Relaxed structures from a DFT study of these cases:
- an O vacancy with added 2 H near the interface of amorphous Al2O3 on amorphous InGaZn4O7
- an O vacancy near the interface of amorphous Al2O3 on amorphous InGaZn4O7

They can include metastable forms and reference structures, such as a clean host or a free molecule. Learned potentials proposed many of the starting structures, and made any amorphous part.

A periodic cell (Al52Ga11H2In11O154Zn44), relaxed in r2SCAN:
274
Lattice="11 0 0 0 11 0 0 0 25.5228" pbc="T T T"
Al 3.646 1.376 -0.002
Zn 0.467 1.134 0.141
Zn 3.517 4.442 0.087
O 5.534 4.019 0.186
O 8.716 7.713 0.172
Zn 5.039 8.675 0.331
Al 10.643 4.394 0.355
Ga 6.645 0.42 0.522
Zn 2.195 7.119 0.495
O 7.046 9.654 0.555
In 7.182 5.678 0.797
O 3.18 8.919 0.785
Zn 10.443 8.576 0.893
O 2.897 5.639 1.428
O 5.841 7.249 1.385
Zn 8.619 2.119 1.52
O 3.978 1.858 1.663
O 10.439 1.473 1.797
O 7.775 3.837 1.966
O 6.856 1.267 2.134
O 10.842 4.415 2.099
O 0.895 7.609 2.054
In 7.704 8.356 2.128
In 5.685 3.117 2.318
Zn 4.375 6.505 2.441
O 8.251 6.394 2.524
Zn 1.296 5.674 2.637
Zn 2.425 8.933 2.71
O 9.677 9.215 2.658
O 1.698 10.693 2.905
Zn 10.763 10.867 2.86
Ga 3.064 0.949 3.034
Zn 0.341 2.705 3.164
O 4.881 4.855 3.295
In 8.897 4.712 3.619
O 7.03 9.591 3.635
Zn 10.573 7.729 3.693
O 3.803 7.914 3.668
O 2.177 2.423 3.775
O 4.413 10.956 3.801
Zn 6.306 0.62 3.905
O 5.504 2.489 4.403
O 1.954 5.458 4.461
Zn 5.305 8.949 4.469
O 10.173 3.249 4.681
In 3.416 3.83 4.719
Ga 8.59 10.029 4.665
O 10.225 0.067 4.763
Zn 5.762 5.747 4.809
O 9.972 6.196 4.872
O 0.97 8.368 4.927
Zn 2.63 7.262 5.139
O 7.57 4.985 5.296
O 7.648 0.438 5.42
Zn 0.933 10.29 5.427
O 6.385 7.396 5.545
O 9.053 8.514 5.552
Zn 4.296 0.543 5.68
In 0.362 4.759 5.751
Zn 9.442 1.622 5.887
Ga 8.16 6.815 5.853
O 4.686 4.685 6.095
O 2.456 0.237 6.18
In 6.458 3.244 6.214
O 5.077 9.774 6.216
O 1.915 3.576 6.651
In 10.755 7.917 6.714
O 3.316 7.732 6.872
O 5.381 1.476 7.042
Zn 1.575 1.668 7.034
Zn 6.614 10.841 6.986
O 8.209 2.461 7.17
Zn 5.414 8.149 7.246
O 0.624 6.13 7.436
O 0.774 9.549 7.44
Zn 2.912 9.614 7.397
O 10.738 1.491 7.549
O 8.837 6.963 7.668
Zn 4.694 5.127 7.978
Zn 2.384 6.788 8.242
O 6.245 4.024 8.251
O 6.779 9.591 8.441
Zn 9.736 2.887 8.514
Ga 2.003 3.854 8.52
O 5.638 6.751 8.544
Zn 4.255 1.213 8.591
Zn 0.067 10.886 8.65
Zn 7.031 2.345 8.808
O 2.591 2.141 8.928
Zn 7.296 5.609 8.885
Zn 10.283 5.714 8.94
O 3.887 10.322 8.939
O 3.147 5.128 9.162
In 8.393 8.507 9.175
O 8.812 4.495 9.333
O 0.422 3.998 9.423
O 9.547 10.162 9.709
O 5.719 1.396 9.944
O 2.369 7.752 9.855
O 8.616 2.059 10.079
Zn 5.72 10.232 10.082
O 10.443 7.162 10.234
O 1.185 10.988 10.265
O 7.549 7.076 10.431
Zn 5.541 7.294 10.396
In 2.864 9.626 10.689
Ga 8.587 0.39 10.834
In 2.165 1.717 10.995
Ga 1.085 7.278 11.048
Ga 8.459 3.695 11.098
Zn 3.487 5.124 11.213
O 6.635 3.916 11.34
O 4.78 8.85 11.255
Ga 5.447 2.483 11.389
Zn 0.44 4.407 11.373
Zn 10.813 10.008 11.413
O 7.202 10.368 11.351
O 3.752 3.208 11.602
Zn 9.002 6.951 11.733
O 3.495 0.326 11.827
O 9.636 4.955 11.836
O 4.955 6.149 11.945
O 1.716 5.79 12.052
O 1.202 8.819 12.05
O 9.786 0.424 12.219
O 0.744 2.675 12.18
O 9.409 8.639 12.662
Zn 6.492 5.316 12.753
O 8.467 2.659 12.883
Zn 4.74 7.847 12.976
Zn 7.758 9.583 13.018
O 5.66 1.618 13.125
Ga 10.194 1.998 13.14
Al 4.137 0.546 13.423
O 8.013 6.23 13.613
Zn 0.026 8.59 13.69
Zn 9.683 5.292 13.787
O 3.019 7.539 13.881
Zn 4.294 3.296 13.959
Al 2.01 6.084 14.006
Ga 7.115 2.436 14.1
Zn 1.585 2.691 14.149
O 6.337 8.313 14.11
O 2.716 4.445 14.235
O 0.236 6.675 14.242
O 3.214 1.678 14.305
O 6.175 4.081 14.31
O 4.231 9.991 14.331
O 0.212 1.265 14.436
O 10.53 3.736 14.387
O 7.216 10.621 14.606
O 1.244 9.63 14.844
Al 2.865 8.929 14.937
Al 7.576 7.312 14.961
Al 5.787 9.754 15.242
Al 0.377 0.006 15.561
O 7.794 1.889 15.753
O 9.03 7.836 15.849
Al 8.134 0.185 15.963
Al 5.886 4.765 16.03
O 4.36 5.709 16.008
O 1.847 6.026 16.015
O 9.722 10.43 15.956
O 4.581 3.26 16.133
Al 10.749 3.773 16.104
Al 2.98 4.431 16.134
Al 0.205 6.706 16.064
O 6.861 6.356 16.245
O 1.488 3.268 16.265
O 5.315 0.165 16.543
O 10.092 5.423 16.573
O 3.188 8.426 16.59
O 6.329 8.895 16.701
O 7.377 4.141 16.959
Al 9.733 8.971 16.959
O 0.908 0.529 17.077
Al 4.819 1.792 17.071
O 0.33 8.192 17.074
O 9.849 2.848 17.232
Al 3.485 6.501 17.385
Al 1.602 2.007 17.53
Al 7.948 2.533 17.51
Al 8.487 5.415 17.467
O 7.728 0.011 17.712
Al 6.392 7.47 17.798
Al 1.924 8.663 17.823
O 3.276 1.551 17.936
O 3.076 4.724 17.931
Al 6.063 10.252 17.963
O 6.145 2.33 18.189
O 4.995 6.577 18.443
O 7.758 6.623 18.567
O 2.41 7.205 18.628
O 9.48 9.437 18.66
O 2.22 10.036 18.847
O 1.075 2.944 18.936
O 9.139 4.584 19.041
O 8.767 1.905 19.09
Al 10.169 3.088 19.077
O 5.975 8.833 19.087
Al 8.927 0.141 19.218
Al 3.322 0.356 19.244
O 5.08 0.143 19.315
Al 2.492 4.187 19.473
Al 5.711 3.096 19.695
O 6.42 4.691 20.03
Al 10.005 8.499 20.042
O 3.914 3.098 20.118
O 1.124 5.304 20.07
Al 8.165 5.633 20.092
Al 5.162 5.933 20.078
O 0.728 8.413 20.16
O 10.678 0.256 20.262
Al 2.021 6.969 20.337
O 9.358 6.975 20.444
Al 1.185 10.145 20.423
O 7.752 10.813 20.545
Al 5.021 8.645 20.568
O 3.547 5.576 20.655
Al 6.1 0.345 20.836
O 2.458 0.415 20.8
O 10.481 3.048 20.941
O 3.3 8.321 21.004
O 5.9 2.071 21.137
O 5.823 7.156 21.206
Al 0.544 4.367 21.408
Al 10.73 1.437 21.649
O 9.497 9.18 21.62
O 5.289 9.995 21.646
Al 4.267 2.611 21.844
O 8.299 5.547 21.958
O 2.143 3.79 22.076
O 1.817 6.647 22.161
Al 9.017 7.302 22.153
Al 8.393 10.479 22.213
O 0.954 10.052 22.368
O 9.233 1.127 22.529
Al 3.236 5.327 22.526
Al 2.347 0.31 22.592
O 3.955 1.146 22.798
O 4.691 4.076 22.818
Al 2.953 8.051 22.781
O 1.065 1.614 22.896
O 10.707 4.835 22.922
O 6.837 0.314 22.985
O 7.636 7.912 23.011
Al 5.961 7.222 23.085
Al 8.931 4.521 23.171
O 4.184 6.794 23.215
O 10.423 7.504 23.244
O 7.562 3.359 23.43
Al 10.611 9.31 23.363
Al 5.087 10.54 23.377
O 3.262 9.802 23.476
Al 7.904 1.618 23.58
Al 0.778 6.369 23.651
Al 1.632 3.224 23.778
O 8.967 9.937 23.882
Al 6.021 4.222 23.979
O 2.126 5.103 24.143
O 5.746 8.852 24.065
O 6.601 5.861 24.188
O 1.854 7.862 24.284
Al 7.774 8.816 24.575
O 3.054 2.803 24.753
O 0.323 3.045 25.043
H 9.092 4.559 24.988
Al 2.138 9.616 24.993
O 5.062 0.387 25.073
O 0.299 9.718 25.075
O 8.005 1.428 25.295
O 10.963 6.072 25.35
O 2.213 0.375 25.35
H 10.112 6.592 25.37

A periodic cell (Al52Ga11H2In11O154Zn44, charge +2), relaxed in r2SCAN:
274
Lattice="11 0 0 0 11 0 0 0 25.5228" pbc="T T T"
Al 3.651 1.415 0.148
Zn 3.897 4.443 0.109
H 9.099 4.482 0.208
O 8.623 7.747 0.195
Zn 0.597 1.415 0.309
Zn 2.262 6.926 0.297
Zn 5.082 8.579 0.427
Al 10.739 4.574 0.486
Ga 6.614 0.434 0.616
Zn 10.515 7.862 0.616
O 5.662 4.093 0.749
O 6.99 9.671 0.679
O 3.208 8.861 0.768
In 7.344 5.377 0.92
O 3.039 5.628 1.405
O 5.973 7.135 1.366
Zn 8.638 2.108 1.64
O 3.936 1.849 1.805
O 10.493 1.499 1.907
O 0.905 7.549 2.098
In 7.756 8.264 2.144
O 6.837 1.237 2.225
O 0.006 4.45 2.235
O 7.836 3.669 2.42
Zn 4.523 6.419 2.443
O 8.445 6.326 2.514
In 5.688 3.084 2.575
Zn 1.496 5.666 2.641
Zn 2.445 8.849 2.655
Zn 10.781 10.787 2.827
O 9.596 9.221 2.964
O 1.718 10.612 3.029
Ga 3.066 0.895 3.154
Zn 0.394 2.744 3.264
O 4.868 4.864 3.528
O 3.84 7.853 3.638
Zn 10.664 7.692 3.663
O 7.016 9.416 3.695
In 8.974 4.751 3.787
O 4.447 10.879 3.816
Zn 6.362 0.38 3.877
O 2.194 2.375 3.916
O 2.01 5.454 4.514
Zn 5.275 8.899 4.513
O 5.344 2.404 4.597
Ga 8.707 9.926 4.612
O 10.329 0.097 4.793
O 10.274 3.326 4.81
In 3.428 3.808 4.843
O 1.027 8.356 4.934
Zn 5.743 5.766 4.997
O 10.003 6.287 4.997
Zn 2.696 7.265 5.136
O 7.713 0.353 5.345
Zn 1.077 10.314 5.325
O 7.601 5.018 5.42
Zn 4.439 0.641 5.678
O 6.411 7.399 5.663
In 0.427 4.834 5.795
O 9.015 8.603 5.845
Zn 9.492 1.533 5.908
Ga 8.182 6.858 5.994
O 2.573 0.301 6.147
O 4.693 4.633 6.242
O 5.06 9.782 6.244
In 6.49 3.247 6.277
O 1.916 3.59 6.682
In 10.829 7.969 6.707
O 3.376 7.707 6.869
Zn 6.711 10.759 6.929
Zn 1.598 1.656 6.998
O 8.262 2.421 7.135
O 5.542 1.427 7.154
Zn 5.461 8.163 7.319
Zn 3.035 9.635 7.32
O 0.907 9.568 7.408
O 0.658 6.168 7.456
O 10.792 1.491 7.571
O 8.851 6.896 7.785
Zn 4.757 5.075 8.112
Zn 2.451 6.799 8.25
O 6.318 3.986 8.322
O 6.808 9.535 8.413
Zn 9.754 2.861 8.506
Ga 2.04 3.832 8.543
Zn 4.29 1.172 8.6
O 5.669 6.728 8.588
Zn 0.151 10.861 8.62
Zn 7.041 2.245 8.779
O 2.646 2.129 8.926
Zn 7.358 5.602 8.904
O 3.929 10.289 8.941
Zn 10.306 5.718 8.958
O 3.156 5.12 9.193
In 8.411 8.498 9.231
O 8.865 4.456 9.326
O 0.454 3.994 9.413
O 9.621 10.136 9.656
O 2.414 7.728 9.874
O 5.738 1.349 9.978
O 8.626 2.021 10.045
Zn 5.739 10.206 10.053
O 10.479 7.161 10.246
O 1.224 10.975 10.254
Zn 5.579 7.286 10.422
O 7.579 7.041 10.463
In 2.897 9.611 10.681
Ga 8.641 0.353 10.773
In 2.189 1.701 10.984
Ga 8.475 3.667 11.067
Ga 1.117 7.269 11.054
Zn 3.493 5.124 11.223
O 7.3 10.241 11.227
O 6.656 3.903 11.337
O 4.813 8.848 11.265
Ga 5.463 2.482 11.37
Zn 0.467 4.391 11.361
Zn 10.86 9.998 11.393
O 3.769 3.206 11.633
Zn 9.047 6.915 11.738
O 3.493 0.314 11.835
O 9.663 4.923 11.81
O 4.967 6.13 11.95
O 1.24 8.815 12.05
O 1.733 5.775 12.052
O 9.798 0.391 12.197
O 0.766 2.653 12.161
Zn 6.512 5.307 12.734
O 9.447 8.604 12.662
O 8.486 2.639 12.832
Zn 7.817 9.573 12.946
Zn 4.749 7.823 12.96
O 5.666 1.607 13.096
Ga 10.21 1.977 13.101
Al 4.152 0.55 13.415
O 8.045 6.182 13.589
Zn 9.718 5.25 13.749
Zn 0.063 8.577 13.674
Zn 4.269 3.311 13.894
O 3.038 7.529 13.875
Ga 7.11 2.455 14.028
Al 2.009 6.083 13.998
Zn 1.59 2.663 14.143
O 6.394 8.283 14.058
O 2.678 4.426 14.241
O 0.239 6.646 14.204
O 3.239 1.666 14.336
O 6.146 4.07 14.295
O 4.28 9.98 14.308
O 0.216 1.242 14.413
O 10.541 3.688 14.362
O 7.252 10.665 14.499
O 1.278 9.623 14.831
Al 7.644 7.286 14.914
Al 2.897 8.935 14.905
Al 5.876 9.725 15.118
Al 0.399 10.986 15.532
O 7.806 1.933 15.665
Al 8.227 0.248 15.81
O 9.145 7.745 15.79
O 4.354 5.715 15.937
O 9.737 10.38 15.868
Al 5.856 4.737 16.013
O 1.832 6.075 16.009
Al 0.131 6.716 16.022
Al 10.719 3.731 16.078
Al 2.969 4.434 16.111
O 4.543 3.258 16.153
O 6.928 6.319 16.215
O 1.466 3.271 16.304
O 5.308 0.136 16.541
O 10.068 5.373 16.54
O 3.188 8.457 16.575
O 6.623 8.944 16.556
Al 9.713 8.957 16.915
Al 4.733 1.756 17.036
O 7.298 4.086 17.025
O 0.861 0.522 17.069
O 0.31 8.199 17.068
O 9.815 2.792 17.207
Al 3.431 6.581 17.265
Al 8.435 5.404 17.388
Al 7.883 2.428 17.496
O 7.829 0.211 17.605
Al 1.541 1.998 17.551
Al 6.444 7.536 17.695
Al 1.891 8.7 17.781
Al 6.271 10.296 17.767
O 3.086 4.788 17.887
O 3.224 1.505 17.972
O 6.056 2.185 18.2
O 4.97 6.744 18.264
O 7.817 6.704 18.511
O 2.381 7.25 18.606
O 9.342 9.393 18.612
O 5.994 8.987 18.878
O 2.08 10.041 18.879
O 0.992 2.935 18.988
Al 10.11 3.114 19.008
O 9.125 4.615 19.013
Al 8.912 0.196 19.246
O 8.726 1.978 19.151
Al 3.149 0.377 19.338
Al 2.511 4.244 19.398
Al 5.635 3.158 19.596
O 6.278 4.805 19.798
O 4.784 10.938 19.791
Al 5.096 6.125 19.895
Al 9.808 8.334 19.95
O 3.86 3.148 20.038
Al 8.032 5.614 19.994
O 1.163 5.279 20.072
O 10.552 0.252 20.234
O 0.546 8.36 20.194
Al 1.984 7.016 20.308
Al 4.889 9.024 20.291
Al 1.014 10.097 20.412
O 7.634 10.953 20.508
O 3.558 5.711 20.604
O 9.23 6.816 20.651
O 2.162 0.5 20.819
O 5.767 7.416 20.891
O 3.196 8.553 20.94
Al 6.029 0.476 21.068
O 5.903 2.252 21.097
O 10.421 3.07 21.178
Al 0.771 4.309 21.434
O 9.176 9.126 21.425
O 7.952 5.026 21.743
Al 10.865 1.258 21.756
Al 4.214 2.78 21.802
O 5.484 9.744 21.853
O 2.373 3.764 22.097
O 1.855 6.719 22.13
Al 8.357 10.526 22.115
Al 9.005 7.533 22.24
Al 9.301 4.017 22.321
O 0.705 10.257 22.411
Al 3.423 5.5 22.5
Al 2.349 0.397 22.599
O 9.343 0.99 22.601
O 4.045 1.145 22.587
O 4.938 4.261 22.617
Al 5.789 7.982 22.613
Al 2.907 8.188 22.714
O 10.79 4.942 22.793
O 6.816 0.455 22.926
Al 6.696 4.409 22.926
O 1.155 1.73 23.003
O 4.296 7.077 23.063
O 7.496 7.639 23.119
O 8.023 3.211 23.293
O 10.429 7.646 23.253
O 3.196 9.947 23.474
Al 5.059 10.665 23.475
Al 0.772 6.435 23.616
Al 10.601 9.412 23.61
Al 8.054 1.526 23.698
O 8.828 9.839 23.789
Al 1.834 3.353 23.887
H 7.269 6.338 23.97
O 2.4 5.195 24.068
O 1.886 7.959 24.213
O 5.8 9.044 24.155
O 6.907 5.488 24.312
O 3.279 2.825 24.745
Al 7.656 8.825 24.68
O 5.061 0.501 25.108
O 0.522 3.246 25.139
Al 2.112 9.638 25.087
O 0.28 9.619 25.239
O 0.261 6.122 25.349
O 8.047 1.362 25.404
O 2.2 0.416 25.483

A periodic cell (Al52Ga11H2In11O154Zn44), relaxed in r2SCAN:
274
Lattice="11 0 0 0 11 0 0 0 25.5228" pbc="T T T"
Zn 0.459 0.98 0.031
Zn 3.585 4.444 0.013
Al 3.72 1.416 0.123
O 5.609 4.031 0.13
O 8.402 7.623 0.171
O 2.37 0.345 0.31
Zn 2.192 7.022 0.384
Zn 5.101 8.677 0.429
Ga 6.722 0.514 0.537
H 9.329 3.696 0.468
Al 10.876 4.192 0.528
In 7.232 5.741 0.496
O 7.026 9.727 0.608
O 3.217 8.811 0.804
Zn 10.177 7.149 0.903
Zn 8.75 2.361 1.296
O 3.02 5.648 1.39
O 5.996 7.212 1.497
O 10.507 1.523 1.837
O 4.07 1.994 1.757
O 7.017 1.463 2.104
O 7.649 4.274 2.085
O 0.907 7.529 2.054
In 7.781 8.43 2.134
In 5.763 3.253 2.339
O 0.09 4.386 2.28
Zn 4.438 6.529 2.43
O 9.083 6.725 2.582
Zn 2.385 8.893 2.643
Zn 1.488 5.684 2.665
Zn 10.776 10.901 2.809
Ga 3.102 0.947 3.007
O 9.572 9.402 2.955
O 1.73 10.652 3.126
Zn 0.376 2.656 3.264
O 4.823 4.888 3.373
In 9.016 4.861 3.63
Zn 10.56 7.751 3.616
O 6.99 9.576 3.649
O 3.806 7.925 3.656
O 4.489 0.009 3.776
Zn 6.4 0.658 3.823
O 2.229 2.377 3.864
O 5.595 2.521 4.402
Zn 5.296 8.981 4.438
O 2.009 5.465 4.531
Ga 8.701 10.025 4.602
O 10.205 3.35 4.737
In 3.446 3.817 4.736
O 10.341 0.169 4.819
Zn 5.75 5.759 4.858
O 0.972 8.361 4.877
O 9.992 6.268 5.128
Zn 2.658 7.294 5.132
O 7.595 5.041 5.24
Zn 1.081 10.327 5.234
O 7.716 0.435 5.353
O 6.389 7.392 5.582
Zn 4.354 0.549 5.661
In 0.402 4.803 5.792
O 8.98 8.624 5.769
Zn 9.481 1.585 5.917
Ga 8.165 6.86 5.937
O 4.695 4.648 6.129
O 2.517 0.247 6.198
In 6.518 3.255 6.189
O 5.087 9.774 6.2
In 10.786 7.935 6.646
O 1.883 3.568 6.673
O 3.323 7.729 6.873
Zn 6.679 10.807 6.903
O 5.442 1.468 7.035
Zn 1.578 1.636 7.042
O 8.249 2.466 7.152
Zn 5.416 8.168 7.257
O 0.828 9.509 7.446
Zn 2.897 9.61 7.4
O 0.635 6.157 7.471
O 10.761 1.493 7.6
O 8.784 6.915 7.755
Zn 4.731 5.113 8.008
O 6.308 4.044 8.22
Zn 2.402 6.793 8.252
O 6.786 9.602 8.411
Zn 9.751 2.871 8.548
Ga 2.021 3.832 8.537
O 5.635 6.761 8.548
Zn 4.279 1.183 8.562
Zn 0.09 10.84 8.628
Zn 7.03 2.339 8.784
O 2.614 2.118 8.906
Zn 7.341 5.634 8.872
O 3.897 10.301 8.934
Zn 10.287 5.726 8.962
O 3.162 5.117 9.148
In 8.373 8.515 9.191
O 8.836 4.476 9.342
O 0.439 3.998 9.425
O 9.557 10.151 9.682
O 5.724 1.392 9.93
O 2.387 7.726 9.878
O 8.594 2.044 10.065
Zn 5.716 10.223 10.06
O 10.445 7.16 10.258
O 1.196 10.972 10.251
O 7.546 7.07 10.439
Zn 5.539 7.281 10.404
In 2.87 9.611 10.69
Ga 8.588 0.374 10.812
In 2.165 1.7 10.985
Ga 8.442 3.679 11.098
Ga 1.087 7.271 11.064
Zn 3.475 5.112 11.226
O 6.618 3.908 11.324
O 4.787 8.844 11.256
O 7.219 10.321 11.307
Ga 5.432 2.472 11.378
Zn 0.425 4.393 11.383
Zn 10.815 10.003 11.408
O 3.731 3.191 11.548
Zn 8.995 6.945 11.749
O 3.501 0.314 11.813
O 9.621 4.937 11.837
O 4.944 6.14 11.943
O 1.707 5.77 12.042
O 1.203 8.821 12.048
O 9.788 0.425 12.189
O 0.735 2.656 12.165
O 9.4 8.65 12.649
Zn 6.476 5.301 12.751
O 8.447 2.635 12.862
Zn 4.728 7.838 12.982
Zn 7.738 9.576 13.012
O 5.647 1.609 13.109
Ga 10.18 1.99 13.136
Al 4.132 0.523 13.415
O 7.997 6.224 13.597
Zn 0.01 8.587 13.686
Zn 9.658 5.271 13.788
O 2.998 7.521 13.865
Zn 4.29 3.272 13.994
Al 1.988 6.062 14.009
Ga 7.104 2.422 14.094
Zn 1.573 2.658 14.144
O 6.335 8.315 14.097
O 2.697 4.414 14.208
O 0.201 6.662 14.201
O 3.204 1.653 14.289
O 6.167 4.068 14.303
O 4.219 9.968 14.33
O 0.199 1.231 14.416
O 10.494 3.703 14.379
O 7.194 10.634 14.587
O 1.232 9.615 14.838
Al 2.848 8.902 14.937
Al 7.561 7.3 14.956
Al 5.781 9.75 15.245
Al 0.351 10.982 15.557
O 7.785 1.886 15.742
O 9.039 7.795 15.825
O 9.691 10.402 15.937
Al 8.113 0.178 15.959
Al 5.865 4.765 16.027
O 4.317 5.684 15.975
O 1.789 5.991 15.964
Al 0.151 6.7 16.028
O 4.567 3.244 16.117
Al 10.727 3.752 16.098
Al 2.94 4.417 16.117
O 1.464 3.236 16.24
O 6.797 6.363 16.214
O 5.299 0.149 16.543
O 10.071 5.4 16.56
O 3.162 8.372 16.58
O 6.38 8.905 16.693
O 7.365 4.143 16.954
O 0.306 8.175 17.047
Al 9.705 8.947 16.954
O 0.864 0.519 17.073
Al 4.81 1.783 17.063
O 9.818 2.85 17.237
Al 3.475 6.48 17.37
Al 1.584 1.985 17.519
Al 7.929 2.519 17.512
Al 8.497 5.381 17.495
O 7.709 0.041 17.71
Al 6.367 7.459 17.78
Al 1.891 8.611 17.827
O 3.262 1.535 17.908
O 3.033 4.707 17.904
Al 6.057 10.254 17.975
O 6.13 2.334 18.172
O 4.984 6.532 18.404
O 7.751 6.626 18.537
O 2.396 7.154 18.614
O 9.43 9.431 18.644
O 2.248 10.01 18.791
O 1.054 2.934 18.908
O 8.756 1.9 19.104
Al 10.155 3.085 19.089
O 9.123 4.588 19.066
O 5.881 8.817 19.053
Al 8.908 0.135 19.227
Al 3.329 0.336 19.207
O 5.085 0.147 19.334
Al 2.444 4.176 19.451
Al 5.701 3.108 19.678
O 6.389 4.711 20.014
O 0.691 8.379 20.014
Al 9.975 8.518 20.039
O 3.898 3.125 20.077
O 1.075 5.273 20.068
Al 8.132 5.662 20.098
Al 5.109 5.935 20.062
O 10.693 0.206 20.261
Al 1.96 6.941 20.321
Al 1.225 10.074 20.374
O 9.304 7.015 20.457
Al 4.919 8.671 20.547
O 3.481 5.614 20.645
O 7.737 10.773 20.552
O 2.45 0.406 20.737
Al 6.092 0.343 20.895
O 10.495 3.018 20.934
O 3.181 8.384 20.965
O 5.889 2.09 21.116
O 5.726 7.185 21.165
Al 0.517 4.356 21.437
Al 10.741 1.409 21.627
O 9.545 9.185 21.649
O 5.245 9.975 21.674
Al 4.234 2.632 21.801
O 8.229 5.599 21.941
O 2.119 3.756 22.061
O 1.687 6.66 22.166
Al 8.964 7.346 22.178
Al 8.396 10.446 22.231
O 1.098 9.828 22.263
Al 2.38 0.248 22.513
O 9.24 1.097 22.505
Al 3.194 5.407 22.516
O 3.964 1.137 22.72
O 4.646 4.115 22.741
Al 2.722 8.174 22.748
O 6.822 0.335 22.939
O 1.099 1.503 22.874
O 10.658 4.813 22.938
O 7.537 7.995 22.944
Al 5.823 7.327 23.026
Al 8.863 4.639 23.2
O 4.036 6.965 23.151
O 7.54 3.393 23.394
O 10.329 7.49 23.352
Al 10.655 9.309 23.407
Al 5.064 10.593 23.41
Al 7.9 1.654 23.513
O 3.239 9.894 23.569
Al 0.675 6.304 23.715
Al 1.736 3.147 23.762
Al 5.978 4.247 23.882
O 8.947 9.904 23.907
O 2.217 5.089 24.103
O 6.315 5.945 24.071
O 5.726 8.912 24.134
O 1.713 7.944 24.317
Al 7.67 8.86 24.549
O 3.188 2.755 24.708
H 8.703 5.244 24.726
O 0.412 10.094 24.88
O 5.128 0.485 25.094
O 0.544 2.921 25.077
Al 2.166 9.694 25.097
O 8.059 1.437 25.221
O 0.145 5.829 25.438
